Relaxed surfaces of AsCu3 (P63/mmc)

Miller indices refer to the conventional cell with roughly a = 5.3 Å, c = 4.2 Å. A slab's termination, or an adsorbate's site, needn't be the most stable one. Unless it was free, the lattice is the bulk crystal's, which may come from another functional.

A (30-31) slab (16 As and 48 Cu atoms), relaxed in r2SCAN:
64
Lattice="5.2911 0 0 2.6455 13.4934 0 0 0 24.9148" pbc="T T F"
As 5.29 10.991 7.044
Cu 3.933 8.845 7.332
Cu 6.648 8.846 7.332
Cu 2.645 10.977 7.336
As 5.291 4.191 7.714
Cu 2.645 4.06 7.831
Cu 1.346 6.269 7.854
Cu 3.944 6.269 7.855
As 2.646 1.521 8.326
Cu 3.954 12.818 8.38
Cu 6.628 12.818 8.38
Cu 5.291 1.467 8.527
Cu 2.645 7.933 9.238
As 5.291 7.945 9.237
Cu 4.011 10.378 9.309
Cu 6.57 10.378 9.309
Cu 1.276 3.217 9.837
Cu 4.016 3.218 9.837
Cu 5.291 5.409 10.008
As 2.644 5.443 10.085
Cu 1.351 0.777 10.54
Cu 3.941 0.777 10.541
Cu 2.646 12.113 10.572
As 5.292 12.039 10.764
As 2.643 9.478 11.305
Cu 4.003 7.184 11.415
Cu 6.58 7.184 11.415
Cu 5.291 9.444 11.443
Cu 5.292 2.438 11.963
As 2.648 2.429 12.146
Cu 1.292 4.66 12.086
Cu 3.999 4.661 12.085
Cu 3.999 11.256 12.829
Cu 6.583 11.256 12.829
As 7.934 13.488 12.769
Cu 5.291 13.478 12.951
Cu 5.292 6.472 13.472
Cu 4.002 8.732 13.5
Cu 6.58 8.732 13.5
As 2.648 6.438 13.61
As 5.29 3.877 14.15
Cu 2.645 3.803 14.343
Cu 1.294 1.646 14.374
Cu 3.996 1.646 14.374
As 2.647 10.473 14.83
Cu 5.291 10.508 14.907
Cu 4.015 12.699 15.078
Cu 6.566 12.699 15.077
Cu 1.28 5.539 15.606
Cu 4.013 5.538 15.605
Cu 2.646 7.983 15.677
As 5.291 7.972 15.678
Cu 2.645 0.956 16.388
Cu 1.337 3.099 16.535
Cu 3.954 3.098 16.535
As 5.291 0.902 16.588
Cu 3.945 9.647 17.06
Cu 6.638 9.647 17.06
Cu 2.646 11.857 17.083
As 5.291 11.726 17.201
Cu 2.646 4.939 17.579
Cu 3.934 7.07 17.582
Cu 6.65 7.071 17.583
As 5.293 4.926 17.871
